Relaxed crystal structures

In2AlSb3 (I-4m2), relaxed in r2SCAN+rVV10:
{"group": "I-4m2", "cell": {"a": 4.519, "c": 19.214}, "sites": [["In", "4e", 0, 0, 0.3365], ["Al", "2a", 0, 0, 0], ["Sb", "2c", 0, 0.5, 0.25], ["Sb", "4f", 0, 0.5, 0.5762]]}

In2GaP3 (I-4m2), relaxed in r2SCAN+rVV10:
{"group": "I-4m2", "cell": {"a": 4.044, "c": 17.312}, "sites": [["In", "4e", 0, 0, 0.3375], ["Ga", "2a", 0, 0, 0], ["P", "2c", 0, 0.5, 0.25], ["P", "4f", 0, 0.5, 0.5742]]}
